Relaxed structures from a DFT study of these cases:
- dissolved Ag in TaSi2 (P6222)
- Ag on Ta's site in TaSi2 (P6222)
- Ag on Si's site in TaSi2 (P6222)
- interstitial Ag in TaSi2 (P6222)
- Ag migration by the interstitial mechanism in TaSi2 (P6222)
- Ag migration by the vacancy mechanism in TaSi2 (P6222)

They can include metastable forms and reference structures, such as a clean host or a free molecule. Learned potentials proposed many of the starting structures, and made any amorphous part.

The perfect supercell (108 Si and 54 Ta atoms), relaxed in r2SCAN:
162
Lattice="0 0 13.1128 14.331 0 0 -7.1655 12.411 0" pbc="T T T"
Si 1.13 0.655 1.091
Si 5.907 0.655 1.091
Si 10.684 0.655 1.091
Ta 3.58 2.07 1.091
Ta 8.357 2.07 1.091
Ta 13.134 2.07 1.091
Si 1.252 3.484 1.091
Si 6.029 3.484 1.091
Si 10.806 3.484 1.091
Si -1.258 4.792 1.091
Si 3.519 4.792 1.091
Si 8.296 4.792 1.091
Ta 1.191 6.207 1.091
Ta 5.968 6.207 1.091
Ta 10.745 6.207 1.091
Si -1.136 7.621 1.091
Si 3.641 7.621 1.091
Si 8.418 7.621 1.091
Si -3.647 8.929 1.091
Si 1.13 8.929 1.091
Si 5.907 8.929 1.091
Ta -1.197 10.344 1.091
Ta 3.58 10.344 1.091
Ta 8.357 10.344 1.091
Si -3.525 11.758 1.091
Si 1.252 11.758 1.091
Si 6.029 11.758 1.091
Ta 2.385 0.001 3.277
Ta 7.163 0.001 3.277
Ta 11.94 0.001 3.277
Si -0.003 1.31 3.277
Si 4.774 1.31 3.277
Si 9.551 1.31 3.277
Si 2.385 2.829 3.277
Si 7.162 2.829 3.277
Si 11.939 2.829 3.277
Ta -0.003 4.138 3.277
Ta 4.774 4.138 3.277
Ta 9.551 4.138 3.277
Si -2.391 5.447 3.277
Si 2.386 5.447 3.277
Si 7.163 5.447 3.277
Si -0.003 6.966 3.277
Si 4.774 6.966 3.277
Si 9.551 6.966 3.277
Ta -2.392 8.275 3.277
Ta 2.385 8.275 3.277
Ta 7.163 8.275 3.277
Si -4.78 9.584 3.277
Si -0.003 9.584 3.277
Si 4.774 9.584 3.277
Si -2.392 11.104 3.277
Si 2.385 11.104 3.277
Si 7.162 11.104 3.277
Si 3.639 0.656 5.462
Si 8.416 0.656 5.462
Si 13.193 0.656 5.462
Ta 1.191 2.07 5.462
Ta 5.968 2.07 5.462
Ta 10.745 2.07 5.462
Si -1.257 3.483 5.462
Si 3.52 3.483 5.462
Si 8.297 3.483 5.462
Si 1.251 4.793 5.462
Si 6.028 4.793 5.462
Si 10.805 4.793 5.462
Ta -1.197 6.207 5.462
Ta 3.58 6.207 5.462
Ta 8.357 6.207 5.462
Si -3.645 7.62 5.462
Si 1.132 7.62 5.462
Si 5.909 7.62 5.462
Si -1.138 8.93 5.462
Si 3.639 8.93 5.462
Si 8.416 8.93 5.462
Ta -3.586 10.344 5.462
Ta 1.191 10.344 5.462
Ta 5.968 10.344 5.462
Si -6.034 11.757 5.462
Si -1.257 11.757 5.462
Si 3.52 11.757 5.462
Si 1.13 0.655 7.647
Si 5.907 0.655 7.647
Si 10.684 0.655 7.647
Ta 3.58 2.07 7.647
Ta 8.357 2.07 7.647
Ta 13.134 2.07 7.647
Si 1.252 3.484 7.647
Si 6.029 3.484 7.647
Si 10.806 3.484 7.647
Si -1.258 4.792 7.647
Si 3.519 4.792 7.647
Si 8.296 4.792 7.647
Ta 1.191 6.207 7.647
Ta 5.968 6.207 7.647
Ta 10.745 6.207 7.647
Si -1.136 7.621 7.647
Si 3.641 7.621 7.647
Si 8.418 7.621 7.647
Si -3.647 8.929 7.647
Si 1.13 8.929 7.647
Si 5.907 8.929 7.647
Ta -1.197 10.344 7.647
Ta 3.58 10.344 7.647
Ta 8.357 10.344 7.647
Si -3.525 11.758 7.647
Si 1.252 11.758 7.647
Si 6.029 11.758 7.647
Ta 2.386 0.001 9.834
Ta 7.163 0.001 9.834
Ta 11.94 0.001 9.834
Si -0.003 1.31 9.833
Si 4.774 1.31 9.833
Si 9.551 1.31 9.833
Si 2.386 2.829 9.833
Si 7.163 2.829 9.833
Si 11.94 2.829 9.833
Ta -0.003 4.138 9.834
Ta 4.774 4.138 9.834
Ta 9.551 4.138 9.834
Si -2.391 5.447 9.833
Si 2.386 5.447 9.833
Si 7.163 5.447 9.833
Si -0.003 6.966 9.833
Si 4.774 6.966 9.833
Si 9.551 6.966 9.833
Ta -2.392 8.275 9.834
Ta 2.386 8.275 9.834
Ta 7.163 8.275 9.834
Si -4.78 9.584 9.833
Si -0.003 9.584 9.833
Si 4.774 9.584 9.833
Si -2.392 11.104 9.833
Si 2.386 11.104 9.833
Si 7.162 11.104 9.833
Si 3.639 0.656 12.019
Si 8.416 0.656 12.019
Si 13.193 0.656 12.019
Ta 1.191 2.07 12.019
Ta 5.968 2.07 12.019
Ta 10.745 2.07 12.019
Si -1.257 3.483 12.019
Si 3.52 3.483 12.019
Si 8.297 3.483 12.019
Si 1.251 4.793 12.019
Si 6.028 4.793 12.019
Si 10.805 4.793 12.019
Ta -1.197 6.207 12.019
Ta 3.58 6.207 12.019
Ta 8.357 6.207 12.019
Si -3.645 7.62 12.019
Si 1.132 7.62 12.019
Si 5.909 7.62 12.019
Si -1.138 8.93 12.019
Si 3.639 8.93 12.019
Si 8.416 8.93 12.019
Ta -3.586 10.344 12.019
Ta 1.191 10.344 12.019
Ta 5.968 10.344 12.019
Si -6.034 11.757 12.019
Si -1.257 11.757 12.019
Si 3.52 11.757 12.019
